Relaxed structures: P-1 CaGe2O5(010) on Pm-3m SrTiO3(100)

2 cells of CaGe2O5(010) on 5 of SrTiO3(100), with [100] along [011]; the film is strained by +2.9% and +1.8% in the plane and −1.2% along its normal. The learned potential PET-MAD placed the film on the substrate, for up to three pairs of terminations. DFT then relaxed up to 6 Å on each side of the interface, with the rest of the substrate held and the rest of the film rigid, and the same atoms of each slab alone.

The interface (16 Ca, 32 Ge, 155 O, 25 Sr and 25 Ti atoms), relaxed in r2SCAN+rVV10:
253
Lattice="3.902 3.902 0 -11.7059 7.804 0 0 0 53.76" pbc="T T F"
O -1.954 1.948 7.434
O 1.948 1.948 7.434
O -5.856 5.85 7.434
O -1.954 5.85 7.434
O -5.856 9.752 7.434
Sr -3.898 3.904 7.643
Sr 0.004 3.904 7.643
Sr -11.702 7.806 7.643
Sr -7.8 7.806 7.643
Sr -3.898 7.806 7.643
Ti -1.95 1.952 9.335
Ti 1.952 1.952 9.335
Ti -5.852 5.854 9.335
Ti -1.95 5.854 9.335
Ti -5.852 9.756 9.335
O -0.001 1.949 9.38
O -1.952 3.9 9.38
O 1.95 3.9 9.38
O -7.805 5.851 9.38
O -3.903 5.851 9.38
O -0.001 5.851 9.38
O -9.756 7.802 9.38
O -5.854 7.802 9.38
O -1.952 7.802 9.38
O -7.805 9.753 9.38
O -1.952 1.949 11.346
O 1.95 1.949 11.346
O -5.854 5.851 11.346
O -1.952 5.851 11.346
O -5.854 9.753 11.346
Sr 0.002 0.001 11.388
Sr -3.9 3.903 11.388
Sr 0.002 3.903 11.388
Sr -7.802 7.805 11.388
Sr -3.9 7.805 11.388
Ti -1.951 1.951 13.281
O 0 1.951 13.281
Ti 1.951 1.951 13.281
O -5.853 3.902 13.281
O -1.951 3.902 13.281
O 1.951 3.902 13.281
O -7.804 5.853 13.281
Ti -5.853 5.853 13.281
O -3.902 5.853 13.281
Ti -1.951 5.853 13.281
O 0 5.853 13.281
O -9.755 7.804 13.281
O -5.853 7.804 13.281
O -7.804 9.755 13.281
Ti -5.853 9.755 13.281
Sr 0 0 15.232
O -1.951 1.951 15.232
O 1.951 1.951 15.232
Sr -3.902 3.902 15.232
Sr 0 3.902 15.232
O -5.853 5.853 15.232
O -1.951 5.853 15.232
Sr -7.804 7.804 15.232
Sr -3.902 7.804 15.232
O -5.853 9.755 15.232
Ti -1.951 1.951 17.183
O 0 1.951 17.183
Ti 1.951 1.951 17.183
O -5.853 3.902 17.183
O -1.951 3.902 17.183
O 1.951 3.902 17.183
O -7.804 5.853 17.183
Ti -5.853 5.853 17.183
O -3.902 5.853 17.183
Ti -1.951 5.853 17.183
O 0 5.853 17.183
O -9.755 7.804 17.183
O -5.853 7.804 17.183
O -7.804 9.755 17.183
Ti -5.853 9.755 17.183
Sr 0 0 19.134
O -1.951 1.951 19.134
O 1.951 1.951 19.134
Sr -3.902 3.902 19.134
Sr 0 3.902 19.134
O -5.853 5.853 19.134
O -1.951 5.853 19.134
Sr -7.804 7.804 19.134
Sr -3.902 7.804 19.134
O -5.853 9.755 19.134
Ti -1.953 1.929 21.019
O 1.931 3.891 21.02
O -0.004 5.874 20.985
O -5.791 7.817 21.002
O -0.016 1.915 21.134
O -1.936 3.874 21.054
O -3.897 5.838 21.101
O -7.796 5.892 21.135
Ti -5.851 5.911 21.058
Ti -1.921 5.865 21.062
O -7.787 9.715 21.074
Ti -5.878 9.774 21.079
Ti 1.937 1.956 21.179
O -5.864 3.925 21.161
O -9.772 7.774 21.152
O -2.107 1.838 22.991
O 2.015 2.025 23.038
Sr -0.012 3.829 23.034
Sr -3.814 3.96 22.992
O -1.844 5.726 22.966
Sr -3.895 7.905 23.005
O -5.852 6.105 23.06
O -5.953 9.623 23.141
Sr -7.802 11.597 23.092
Sr -7.827 7.91 23.166
O -5.811 3.985 24.671
O -0.159 1.649 24.768
Ti -2.033 1.929 24.801
O -3.841 5.91 24.783
Ti -1.88 6.076 24.827
O -9.784 7.792 24.831
O -1.798 3.722 24.941
O -7.753 5.888 24.95
Ti -5.692 5.944 24.883
O -0.006 5.871 24.995
Ti -5.614 9.879 25.039
O 1.517 3.78 25.15
Ti 1.577 1.902 25.331
O -5.831 7.806 25.276
O -8.055 9.793 25.46
O -1.86 5.739 26.659
Ca -0.234 4.068 26.791
O -5.933 10.12 27.069
O 1.047 1.905 27.151
O -5.034 5.546 27.218
Ge -7.752 10.159 27.153
Ge -3.31 5.924 27.554
Ca -5.794 7.861 27.575
O 3.122 3.8 27.667
O -3.405 7.641 27.921
O -1.466 2.504 28.102
O -8.016 8.745 28.229
O -7.223 6.261 28.311
Ge 0.12 1.198 28.595
Ge -6.02 4.869 28.733
O -2.72 4.852 28.797
Ge -8.756 7.002 28.877
Ge -2.949 3.049 28.998
O -4.777 3.439 28.992
O -10.405 7.628 29.191
O 0.321 5.16 29.303
O -5.508 9.148 29.58
O 0.941 2.342 29.886
O -4.992 6.209 29.922
Ge 1.268 4.033 30.291
O 2.977 4.409 30.257
Ge -4.622 7.876 30.414
O -2.881 8.199 30.398
Ca -7.721 9.865 30.359
Ca -1.709 5.831 30.482
O -2.204 3.294 30.637
O -8.092 7.46 30.575
O 0.615 4.029 31.943
O -5.24 7.836 32.044
Ca 0.126 1.624 32.178
O -4.691 3.14 32.19
Ge -2.963 3.506 32.176
Ca -5.727 5.526 32.178
O -10.543 7.042 32.19
Ge -8.816 7.408 32.176
O -2.832 5.228 32.584
O -8.685 9.13 32.584
O -2.084 2.349 33.169
O -7.937 6.252 33.169
O 2.925 3.882 33.379
O -2.928 7.784 33.379
Ge 1.191 4.458 33.738
Ge -1.736 6.409 33.737
Ge -4.662 8.36 33.738
Ge -7.589 10.311 33.737
O -0.542 5.037 34.096
O -6.395 8.939 34.096
O 0.565 2.667 34.306
O -5.288 6.569 34.306
O -4.543 3.69 34.889
O -10.396 7.592 34.889
Ge 1.443 1.51 35.298
Ca -1.649 3.392 35.297
Ge -4.41 5.412 35.298
O -2.683 5.778 35.284
Ca -7.502 7.294 35.297
O -8.536 9.68 35.284
O 1.775 4.922 35.483
O -4.078 8.824 35.483
O 0.731 1.519 36.901
O -5.122 5.421 36.901
O -0.664 4.566 37.101
Ge 1.063 4.932 37.087
Ca -1.701 6.952 37.089
O -6.517 8.468 37.101
Ge -4.79 8.834 37.087
Ca -7.554 10.854 37.089
O -2.708 2.752 37.494
O -8.56 6.654 37.494
O 1.943 3.776 38.08
O -3.91 7.678 38.08
O -2.804 5.308 38.29
O -8.656 9.21 38.29
Ge 1.315 1.982 38.649
Ge -1.612 3.933 38.648
Ge -4.538 5.883 38.649
Ge -7.465 7.835 38.648
O -0.418 2.561 39.007
O -6.271 6.463 39.007
O -5.164 4.093 39.217
O -11.017 7.995 39.217
O -0.516 5.116 39.8
O -6.369 9.018 39.8
Ge -4.286 2.936 40.209
O -2.558 3.302 40.196
Ca 2.378 4.818 40.208
Ge -10.139 6.838 40.209
O -8.411 7.204 40.196
Ca -3.475 8.72 40.208
O 1.899 2.446 40.394
O -3.954 6.348 40.394
O -1.166 6.917 41.747
O -7.019 10.819 41.747
Ca -1.509 4.4 41.995
Ca -7.362 8.302 41.995
O -0.474 2.121 42.104
Ge 1.26 2.496 42.064
O -6.327 6.023 42.104
Ge -4.593 6.398 42.064
O 1.567 4.202 42.434
O -4.286 8.104 42.434
O -3.69 5.183 43.002
O -9.543 9.085 43.002
O -2.606 2.958 43.434
Ge -4.365 3.349 43.365
O -8.459 6.86 43.434
Ge -10.218 7.251 43.365
Ge -1.358 1.497 43.804
Ge -7.211 5.399 43.804
O -0.902 5.51 43.866
O -6.755 9.412 43.866
O 0.016 0.102 44.172
O -5.837 4.004 44.172
O -0.226 2.678 44.683
O -6.079 6.58 44.683
Ge -0.238 4.399 45.161
O 1.558 4.603 45.163
Ca -2.914 6.124 45.173
Ge -6.091 8.301 45.161
O -4.295 8.505 45.163
Ca -8.767 10.026 45.173
O -1.377 4.915 46.325
O -7.23 8.817 46.325

The strained slab of P-1 CaGe2O5(010) alone (16 Ca, 32 Ge and 80 O atoms), relaxed in r2SCAN+rVV10:
128
Lattice="3.902 3.902 0 -11.7059 7.804 0 0 0 33.6" pbc="T T F"
O -1.968 5.439 6.659
O -7.821 9.341 6.659
O 0.961 1.832 7.829
Ca -0.434 4.221 7.801
O -4.892 5.734 7.829
Ge -3.099 5.947 7.831
Ca -6.287 8.124 7.801
Ge -8.951 9.849 7.831
O 2.748 3.76 8.32
O -3.104 7.662 8.32
O -1.389 2.443 8.827
O -7.242 6.345 8.826
O -2.433 4.832 9.125
O -8.286 8.734 9.125
Ge -0.019 1.041 9.188
Ge -5.872 4.942 9.188
O -4.63 3.475 9.547
O -10.483 7.377 9.547
Ge -2.871 3.09 9.623
Ge -8.724 6.992 9.623
O 0.359 5.156 9.98
O -5.494 9.058 9.98
O 0.96 2.234 10.553
O -4.893 6.136 10.553
Ge 1.27 3.942 10.91
O 3.003 4.327 10.88
Ge -4.583 7.844 10.91
O -2.85 8.229 10.88
Ca -1.822 5.943 10.998
Ca -7.675 9.844 10.998
O -2.184 3.43 11.248
O -8.037 7.332 11.248
O 0.646 3.993 12.574
O -5.207 7.895 12.574
Ca 0.126 1.626 12.79
O -4.691 3.142 12.802
Ge -2.963 3.508 12.788
Ca -5.727 5.528 12.79
O -10.544 7.044 12.802
Ge -8.816 7.41 12.788
O -2.832 5.23 13.195
O -8.685 9.132 13.195
O -2.084 2.352 13.781
O -7.937 6.254 13.781
O 2.925 3.884 13.991
O -2.928 7.786 13.991
Ge 1.191 4.46 14.349
Ge -1.737 6.411 14.349
Ge -4.662 8.362 14.349
Ge -7.59 10.313 14.349
O -0.542 5.04 14.708
O -6.396 8.941 14.708
O 0.565 2.669 14.918
O -5.288 6.571 14.918
O -4.543 3.692 15.501
O -10.396 7.594 15.501
Ge 1.443 1.512 15.91
Ca -1.649 3.394 15.909
Ge -4.41 5.414 15.91
O -2.683 5.78 15.896
Ca -7.502 7.296 15.909
O -8.536 9.682 15.896
O 1.775 4.924 16.095
O -4.078 8.826 16.095
O 0.731 1.521 17.513
O -5.122 5.423 17.513
O -0.664 4.568 17.712
Ge 1.063 4.934 17.699
Ca -1.701 6.954 17.701
O -6.517 8.47 17.712
Ge -4.79 8.836 17.699
Ca -7.554 10.856 17.701
O -2.708 2.754 18.106
O -8.561 6.656 18.106
O 1.943 3.778 18.692
O -3.91 7.68 18.692
O -2.804 5.31 18.902
O -8.656 9.212 18.902
Ge 1.315 1.984 19.26
Ge -1.612 3.935 19.26
Ge -4.538 5.886 19.26
Ge -7.465 7.837 19.26
O -0.418 2.564 19.619
O -6.271 6.465 19.619
O -5.164 4.096 19.829
O -11.017 7.997 19.829
O -0.516 5.118 20.412
O -6.369 9.02 20.412
Ge -4.286 2.938 20.821
O -2.558 3.304 20.807
Ca 2.378 4.82 20.82
Ge -10.139 6.84 20.821
O -8.411 7.206 20.807
Ca -3.475 8.722 20.82
O 1.899 2.448 21.006
O -3.954 6.35 21.006
O -1.166 6.919 22.358
O -7.019 10.821 22.358
Ca -1.509 4.402 22.607
Ca -7.362 8.305 22.607
O -0.474 2.123 22.715
Ge 1.26 2.498 22.675
O -6.327 6.025 22.715
Ge -4.593 6.4 22.675
O 1.566 4.204 23.046
O -4.287 8.106 23.046
O -3.69 5.185 23.614
O -9.543 9.087 23.614
O -2.606 2.96 24.046
Ge -4.365 3.352 23.977
O -8.459 6.862 24.046
Ge -10.218 7.253 23.977
Ge -1.358 1.499 24.416
Ge -7.211 5.401 24.416
O -0.902 5.512 24.478
O -6.755 9.414 24.478
O 0.016 0.104 24.784
O -5.838 4.006 24.784
O -0.226 2.681 25.295
O -6.079 6.582 25.295
Ge -0.238 4.401 25.772
O 1.558 4.605 25.774
Ca -2.914 6.127 25.785
Ge -6.091 8.303 25.772
O -4.295 8.507 25.774
Ca -8.767 10.028 25.785
O -1.377 4.917 26.936
O -7.23 8.819 26.936

The interface (16 Ca, 32 Ge, 155 O, 25 Sr and 25 Ti atoms), relaxed in r2SCAN+rVV10:
253
Lattice="3.902 3.902 0 -11.7059 7.804 0 0 0 53.76" pbc="T T F"
O 0.046 1.979 7.073
O -5.815 3.936 7.066
O -1.913 3.936 7.066
O 1.989 3.936 7.066
O -7.758 5.881 7.073
O -3.856 5.881 7.073
O 0.046 5.881 7.073
O -9.717 7.838 7.066
O -5.815 7.838 7.066
O -7.758 9.783 7.073
Ti -2.012 1.905 7.16
Ti 1.89 1.905 7.16
Ti -5.914 5.807 7.16
Ti -2.012 5.807 7.16
Ti -5.914 9.709 7.16
Sr -3.937 3.886 8.9
Sr -0.035 3.886 8.9
Sr 3.867 3.886 8.9
Sr -7.839 7.788 8.9
Sr -3.937 7.788 8.9
O -1.932 1.957 9.001
O -5.834 5.859 9.001
O -1.932 5.859 9.001
O -9.736 9.761 9.001
O -5.834 9.761 9.001
Ti -1.994 1.948 10.969
Ti 1.908 1.948 10.969
O 0.022 1.952 10.951
O -5.825 3.902 10.952
O -1.923 3.903 10.952
O 1.979 3.903 10.952
Ti -5.896 5.85 10.969
Ti -1.994 5.85 10.969
O -7.782 5.854 10.951
O -3.88 5.854 10.951
O 0.022 5.854 10.951
O -9.727 7.804 10.952
O -5.825 7.804 10.952
O -7.782 9.755 10.951
Ti -5.896 9.752 10.969
Sr 0 0 12.89
O -1.951 1.951 12.89
O 1.951 1.951 12.89
Sr -3.902 3.902 12.89
Sr 0 3.902 12.89
O -5.853 5.853 12.89
O -1.951 5.853 12.89
Sr -7.804 7.804 12.89
Sr -3.902 7.804 12.89
O -5.853 9.755 12.89
Ti -1.951 1.951 14.841
O 0 1.951 14.841
Ti 1.951 1.951 14.841
O -5.853 3.902 14.841
O -1.951 3.902 14.841
O 1.951 3.902 14.841
O -7.804 5.853 14.841
Ti -5.853 5.853 14.841
O -3.902 5.853 14.841
Ti -1.951 5.853 14.841
O 0 5.853 14.841
O -9.755 7.804 14.841
O -5.853 7.804 14.841
O -7.804 9.755 14.841
Ti -5.853 9.755 14.841
Sr 0 0 16.793
O -1.951 1.951 16.793
O 1.951 1.951 16.793
Sr -3.902 3.902 16.793
Sr 0 3.902 16.793
O -5.853 5.853 16.793
O -1.951 5.853 16.793
Sr -7.804 7.804 16.793
Sr -3.902 7.804 16.793
O -5.853 9.755 16.793
Ti -1.951 1.951 18.744
O 0 1.951 18.744
Ti 1.951 1.951 18.744
O -5.853 3.902 18.744
O -1.951 3.902 18.744
O 1.951 3.902 18.744
O -7.804 5.853 18.744
Ti -5.853 5.853 18.744
O -3.902 5.853 18.744
Ti -1.951 5.853 18.744
O 0 5.853 18.744
O -9.755 7.804 18.744
O -5.853 7.804 18.744
O -7.804 9.755 18.744
Ti -5.853 9.755 18.744
Sr 0.001 3.906 20.639
Sr -7.813 7.804 20.639
O -1.956 1.968 20.702
O 1.934 1.959 20.671
Sr -3.93 3.92 20.652
O -5.849 5.843 20.695
O -1.949 5.844 20.684
Sr -3.917 7.808 20.663
O -5.865 9.76 20.666
Sr -7.782 11.672 20.658
Ti -1.921 1.94 22.611
O -0.015 2.001 22.599
O 1.975 3.931 22.637
O -7.823 5.869 22.616
O -5.841 7.785 22.584
O -1.996 7.831 22.633
O -7.831 9.74 22.616
O -1.951 3.89 22.692
O 0.037 5.843 22.656
Ti -5.904 5.871 22.689
O -3.932 5.856 22.701
Ti -1.973 5.859 22.717
O -9.812 7.8 22.66
Ti -9.77 9.737 22.693
Ti -5.871 9.735 22.703
Sr -3.942 3.891 24.32
Sr 0.044 3.925 24.333
Sr -7.85 7.84 24.362
O -1.881 5.928 24.537
Sr -3.911 7.776 24.462
O -5.89 9.625 24.545
Sr -7.826 11.645 24.497
O 1.859 2.02 24.551
O -6.015 5.933 24.722
O -1.778 1.859 24.806
O -3.185 3.861 26.518
O -8.617 7.717 26.61
Ca -1.675 2.246 27.002
O 0.002 0.136 27.454
Ca -6.958 6.318 27.465
O -2.141 7.929 27.592
Ge -9.897 8.232 27.642
Ge -4.269 4.294 27.753
O 1.744 2.154 28.001
O -4.321 6.037 28.11
O 1.402 4.681 28.51
O -4.419 8.63 28.535
Ge 2.853 3.314 28.917
O -3.597 3.179 28.961
O -9.422 7.144 28.976
Ge -3.104 7.179 29.001
O -1.863 5.716 29.292
O -7.651 9.639 29.296
Ge -0.074 5.3 29.371
Ge -5.884 9.279 29.354
O -6.555 7.409 29.722
O -0.727 3.54 29.78
O -0.176 0.599 30.227
O -6.011 4.495 30.288
Ge 0.19 2.294 30.634
O 1.927 2.639 30.602
Ge -5.679 6.196 30.671
O -3.94 6.564 30.652
Ca -2.823 4.225 30.779
Ca -8.682 8.186 30.775
O 0.653 5.647 30.991
O -5.19 9.545 30.996
O -0.4 2.293 32.317
O -6.277 6.223 32.336
Ca 2.98 3.855 32.542
Ge -0.109 5.737 32.54
Ca -2.873 7.757 32.542
Ge -5.962 9.639 32.54
O -1.836 5.371 32.554
O -7.689 9.273 32.554
O -3.88 3.556 32.948
O -9.733 7.458 32.948
O 0.771 4.58 33.533
O -5.082 8.482 33.533
O 1.878 2.21 33.743
O -3.975 6.112 33.743
Ge 0.143 2.786 34.102
Ge -2.784 4.738 34.101
Ge -5.71 6.688 34.102
Ge -8.637 8.639 34.101
O -1.59 3.366 34.46
O -7.443 7.268 34.46
O -0.483 0.996 34.67
O -6.336 4.898 34.67
O -1.688 5.921 35.254
O -7.541 9.823 35.254
O -3.73 4.107 35.648
O -9.583 8.009 35.648
Ge -5.458 3.74 35.663
Ca 1.206 5.623 35.661
Ge -11.311 7.642 35.663
Ca -4.647 9.525 35.661
O 0.728 3.25 35.847
O -5.125 7.152 35.847
O 3.586 3.749 37.265
O -2.267 7.651 37.265
O -1.712 2.895 37.465
Ge 0.016 3.261 37.451
Ca -2.748 5.281 37.453
O -7.565 6.797 37.465
Ge -5.837 7.163 37.451
Ca -8.601 9.183 37.453
O 0.147 4.982 37.859
O -5.706 8.884 37.859
O 0.895 2.104 38.444
O -4.958 6.006 38.444
O -3.851 3.636 38.654
O -9.704 7.538 38.654
Ge 0.268 0.31 39.013
Ge -2.659 2.262 39.012
Ge -5.585 4.212 39.013
Ge -8.512 6.164 39.012
O 2.437 4.792 39.371
O -3.416 8.694 39.371
O -2.309 6.324 39.581
O -8.162 10.226 39.581
O -1.564 3.445 40.165
O -7.417 7.347 40.165
Ca 1.33 3.147 40.572
Ge -1.431 5.166 40.573
O 0.296 5.533 40.56
Ca -4.523 7.049 40.572
Ge -7.284 9.068 40.573
O -5.557 9.435 40.56
O -5.001 4.676 40.758
O -10.854 8.578 40.758
O -2.214 5.245 42.111
O -8.066 9.147 42.111
Ge 0.213 0.824 42.428
Ca -2.557 2.729 42.359
Ge -5.64 4.726 42.428
Ca -8.41 6.631 42.359
O 2.381 4.351 42.468
O -3.472 8.253 42.468
O 0.519 2.53 42.798
O -5.334 6.432 42.798
O -4.738 3.511 43.367
O -10.591 7.413 43.367
Ge -1.511 5.58 43.729
Ge -7.364 9.482 43.729
O 0.248 5.188 43.798
O -5.605 9.09 43.798
Ge 1.496 3.727 44.168
O -1.95 3.838 44.23
Ge -4.357 7.629 44.168
O -7.803 7.74 44.23
O -2.983 6.235 44.536
O -8.836 10.137 44.536
O -1.274 1.007 45.047
O -7.127 4.909 45.047
Ge -1.286 2.727 45.525
O 0.51 2.931 45.527
Ca -3.962 4.453 45.537
Ge -7.138 6.629 45.525
O -5.343 6.833 45.527
Ca -9.815 8.355 45.537
O -2.425 3.243 46.689
O -8.277 7.145 46.689
